Relaxed structures from a DFT study of one Pb atom on free-standing pristine hexagonal bilayer SiO2

They can include metastable forms and reference structures, such as a clean host or a free molecule. Learned potentials proposed many of the starting structures, and made any amorphous part.

A slab (56 O, 1 Pb and 28 Si atoms), relaxed in r2SCAN+rVV10:
85
Lattice="13.1546 4.5569 0 -10.5236 9.1137 0 0 0 18" pbc="T T F"
O 3.931 2.302 6.446
O -5.235 4.557 6.443
O 0.027 4.556 6.447
O 5.289 4.557 6.443
O -6.594 6.812 6.446
O -1.332 6.81 6.444
O 3.931 6.811 6.443
O 9.194 6.811 6.447
O -3.962 6.861 6.444
O 1.3 6.86 6.443
O 6.562 6.86 6.443
O -2.602 9.114 6.444
O 2.658 9.115 6.447
O -3.961 11.367 6.444
O -1.329 11.417 6.447
O -1.333 2.305 6.454
O 1.302 2.258 6.453
O 10.546 4.557 6.453
O -7.863 9.114 6.454
O 1.299 11.365 6.454
O 3.934 11.413 6.453
Si 2.629 1.52 6.985
Si -0.001 3.037 6.986
Si 5.261 3.038 6.98
Si -5.263 6.076 6.98
Si -0.002 6.076 6.98
Si 5.261 6.076 6.979
Si 10.523 6.075 6.986
Si -7.895 7.596 6.985
Si -2.632 7.595 6.98
Si 2.629 7.595 6.98
Si 7.891 7.595 6.98
Si -2.632 10.633 6.98
Si 2.63 10.633 6.985
Si 0 12.152 6.986
O 2.645 1.53 8.599
O 5.264 3.039 8.592
O -0.002 3.056 8.599
O -5.26 6.075 8.592
O -0.002 6.079 8.592
O 5.261 6.076 8.591
O 10.505 6.084 8.599
O -7.878 7.586 8.599
O -2.632 7.595 8.592
O 2.629 7.591 8.592
O 7.888 7.597 8.592
O -2.634 10.631 8.593
O 2.632 10.614 8.599
O -0.016 12.142 8.599
Si 2.639 1.527 10.2
Si -0.003 3.049 10.2
Si 5.267 3.041 10.203
Si -5.258 6.075 10.203
Si -0.003 6.081 10.204
Si 5.261 6.076 10.202
Si 10.511 6.079 10.2
Si -7.884 7.591 10.2
Si -2.632 7.595 10.203
Si 2.63 7.588 10.203
Si 7.886 7.598 10.203
Si -2.636 10.629 10.204
Si 2.632 10.621 10.2
Si -0.009 12.145 10.2
O 3.947 2.289 10.743
O -5.258 4.558 10.742
O -0.002 4.563 10.743
O 5.275 4.558 10.741
O -6.573 6.833 10.743
O -3.946 6.836 10.742
O -1.318 6.837 10.742
O 1.311 6.839 10.743
O 3.939 6.822 10.741
O 6.568 6.847 10.741
O 9.197 6.832 10.743
O -2.633 9.112 10.742
O 2.638 9.107 10.743
O -3.949 11.388 10.743
O -1.321 11.389 10.744
O -1.345 2.323 10.779
O 1.337 2.322 10.78
O 10.474 4.555 10.78
O -7.842 9.116 10.778
O 1.291 11.347 10.779
O 3.971 11.352 10.78
Pb -0.001 0 11.557

A slab (56 O, 1 Pb and 28 Si atoms), relaxed in r2SCAN+rVV10:
85
Lattice="13.1546 4.5569 0 -10.5236 9.1137 0 0 0 18" pbc="T T F"
O 1.296 2.282 5.438
O -1.335 2.301 5.466
O 3.927 2.3 5.465
O 6.558 2.282 5.457
O -5.265 4.57 5.459
O -0.005 4.57 5.465
O 5.257 4.571 5.458
O 10.52 4.569 5.457
O -6.596 6.839 5.456
O -1.335 6.839 5.457
O 3.927 6.84 5.459
O 9.188 6.84 5.456
O -3.965 6.858 5.459
O 1.297 6.857 5.458
O 6.558 6.858 5.459
O -7.895 9.127 5.466
O -2.634 9.127 5.46
O 2.627 9.128 5.46
O -1.336 11.415 5.46
O 1.295 11.396 5.46
O 3.926 11.415 5.457
Si 2.612 1.535 5.99
Si -0.009 3.048 5.99
Si 5.25 3.052 5.996
Si -5.276 6.089 5.995
Si -0.014 6.091 5.995
Si 5.248 6.09 5.996
Si 10.506 6.088 5.996
Si -7.907 7.605 5.995
Si -2.645 7.608 5.996
Si 2.617 7.609 5.996
Si 7.879 7.608 5.995
Si -2.646 10.646 5.996
Si 2.616 10.646 5.997
Si -0.015 12.165 5.997
O 2.585 1.553 7.605
O 0.019 3.033 7.605
O 5.252 3.053 7.607
O -5.277 6.091 7.607
O -0.014 6.093 7.606
O 5.248 6.088 7.607
O 10.502 6.086 7.606
O -7.906 7.601 7.606
O -2.642 7.606 7.607
O 2.616 7.608 7.607
O 7.881 7.608 7.607
O -2.649 10.646 7.607
O 2.617 10.648 7.608
O -0.015 12.166 7.608
Si 2.622 1.53 9.212
Si -0.02 3.054 9.212
Si 5.251 3.055 9.218
Si -5.275 6.089 9.219
Si -0.011 6.094 9.218
Si 5.248 6.091 9.219
Si 10.503 6.085 9.218
Si -7.906 7.602 9.218
Si -2.644 7.606 9.219
Si 2.618 7.61 9.22
Si 7.878 7.609 9.219
Si -2.647 10.644 9.22
Si 2.616 10.647 9.22
Si -0.016 12.164 9.22
O -1.356 2.335 9.739
O 3.902 2.344 9.742
O 0.044 4.569 9.742
O -7.855 9.127 9.738
O 1.269 2.236 9.786
O -5.228 4.571 9.753
O 5.299 4.572 9.755
O 10.555 4.569 9.755
O -6.614 6.807 9.756
O -1.353 6.804 9.755
O 3.909 6.809 9.754
O 9.169 6.808 9.756
O -3.983 6.889 9.753
O 1.279 6.892 9.755
O 6.539 6.892 9.753
O -2.596 9.125 9.753
O 2.665 9.128 9.754
O -3.988 11.36 9.755
O -1.356 11.447 9.754
O 1.276 11.363 9.754
O 3.908 11.447 9.755
Pb 1.106 1.945 12.562

A slab (56 O, 1 Pb and 28 Si atoms), relaxed in r2SCAN+rVV10:
85
Lattice="13.1546 4.5569 0 -10.5236 9.1137 0 0 0 18" pbc="T T F"
O -1.342 2.277 6.845
O 1.322 2.258 6.844
O 3.945 2.333 6.822
O -6.569 6.812 6.817
O -1.316 6.813 6.847
O 1.308 6.845 6.846
O 3.932 6.837 6.847
O 9.187 6.843 6.816
O -1.327 11.356 6.82
O 1.299 11.398 6.844
O 3.963 11.409 6.844
O 0.015 4.539 6.884
O -5.252 4.558 6.855
O 5.291 4.574 6.854
O 10.42 4.55 6.871
O -3.94 6.825 6.851
O 6.557 6.867 6.85
O -7.773 9.121 6.874
O -2.638 9.096 6.854
O 2.634 9.132 6.885
O -3.953 11.382 6.857
Si 2.665 1.534 7.387
Si -0.004 3.008 7.375
Si 5.269 3.054 7.388
Si -5.258 6.073 7.388
Si 0.004 6.071 7.39
Si 5.256 6.091 7.389
Si 10.484 6.078 7.386
Si -7.856 7.593 7.388
Si -2.627 7.579 7.389
Si 2.624 7.599 7.39
Si 7.886 7.599 7.387
Si -2.64 10.616 7.387
Si 2.633 10.663 7.375
Si -0.037 12.137 7.386
Pb -0.002 0 8.999
O 2.725 1.619 9.001
O -0.004 2.925 9
O 5.266 3.053 9.001
O -5.258 6.085 9
O 0.012 6.076 9.001
O 5.241 6.097 9
O 10.421 6.166 8.999
O -7.792 7.504 9
O -2.612 7.574 9.001
O 2.617 7.594 9
O 7.887 7.586 9
O -2.637 10.618 9
O 2.634 10.747 9
O -0.096 12.052 8.999
Si 2.666 1.534 10.614
Si -0.005 3.008 10.625
Si 5.269 3.055 10.614
Si -5.257 6.071 10.613
Si 0.005 6.071 10.611
Si 5.256 6.091 10.612
Si 10.485 6.078 10.612
Si -7.855 7.593 10.613
Si -2.627 7.58 10.612
Si 2.625 7.6 10.611
Si 7.887 7.598 10.613
Si -2.64 10.616 10.613
Si 2.633 10.663 10.625
Si -0.037 12.137 10.613
O 6.582 2.288 11.145
O -0.004 4.539 11.116
O 5.267 4.575 11.148
O 10.403 4.55 11.126
O -7.79 9.12 11.128
O -2.662 9.096 11.147
O 2.614 9.132 11.116
O 7.881 9.113 11.146
O -1.335 2.263 11.155
O 1.329 2.272 11.156
O 3.955 2.315 11.18
O -6.558 6.828 11.184
O -3.928 6.804 11.15
O -1.303 6.834 11.154
O 1.32 6.827 11.156
O 6.569 6.846 11.15
O 3.944 6.858 11.154
O 9.197 6.859 11.183
O -1.316 11.339 11.179
O 1.307 11.413 11.156
O 3.971 11.394 11.155

A slab (56 O and 28 Si atoms), relaxed in r2SCAN+rVV10:
84
Lattice="13.1546 4.5569 0 -10.5236 9.1137 0 0 0 18" pbc="T T F"
O 1.311 2.309 6.849
O -1.319 2.274 6.852
O 3.941 2.274 6.852
O 6.572 2.307 6.852
O -0.034 4.569 6.853
O 5.228 4.57 6.851
O 10.488 4.571 6.851
O -3.95 6.831 6.851
O 1.312 6.831 6.851
O 6.574 6.83 6.852
O -6.581 6.867 6.852
O -1.319 6.865 6.852
O 3.943 6.866 6.852
O 9.205 6.868 6.852
O -7.928 9.127 6.852
O -2.664 9.126 6.851
O 2.596 9.127 6.852
O 7.857 9.127 6.852
O -1.32 11.389 6.852
O 1.311 11.423 6.852
O 3.942 11.388 6.851
Si 2.615 1.532 7.388
Si -0.014 3.05 7.388
Si 5.247 3.051 7.388
Si -5.276 6.09 7.388
Si -0.013 6.089 7.388
Si 5.248 6.089 7.388
Si 10.509 6.089 7.388
Si -7.908 7.608 7.388
Si -2.645 7.607 7.388
Si 2.617 7.608 7.388
Si 7.878 7.609 7.388
Si -2.645 10.645 7.388
Si 2.616 10.646 7.388
Si -0.015 12.166 7.388
O 2.612 1.534 9
O -0.01 3.048 9
O 5.247 3.051 9
O -5.276 6.09 9
O -0.012 6.089 9
O 5.248 6.088 9
O 10.509 6.089 9
O -7.908 7.608 9
O -2.644 7.607 8.999
O 2.617 7.607 9
O 7.879 7.609 9
O -2.646 10.645 8.999
O 2.616 10.647 9
O -0.015 12.166 9
Si 2.615 1.532 10.611
Si -0.013 3.05 10.612
Si 5.247 3.051 10.611
Si -5.276 6.09 10.611
Si -0.013 6.088 10.611
Si 5.248 6.088 10.611
Si 10.509 6.09 10.611
Si -7.908 7.608 10.611
Si -2.644 7.607 10.611
Si 2.617 7.608 10.611
Si 7.879 7.609 10.611
Si -2.646 10.645 10.611
Si 2.616 10.646 10.611
Si -0.015 12.166 10.611
O -1.335 2.302 11.148
O 3.924 2.304 11.147
O 6.555 2.277 11.147
O -5.266 4.571 11.148
O 0.001 4.569 11.148
O 5.261 4.569 11.148
O 10.521 4.571 11.148
O -6.598 6.839 11.148
O -1.336 6.836 11.148
O 3.927 6.838 11.148
O 9.189 6.84 11.148
O -3.967 6.86 11.147
O 1.296 6.859 11.149
O 6.558 6.858 11.148
O -7.896 9.127 11.148
O -2.63 9.126 11.148
O 2.629 9.127 11.147
O -1.338 11.418 11.147
O 1.294 11.394 11.147
O 3.925 11.417 11.148
O 1.294 2.28 11.151
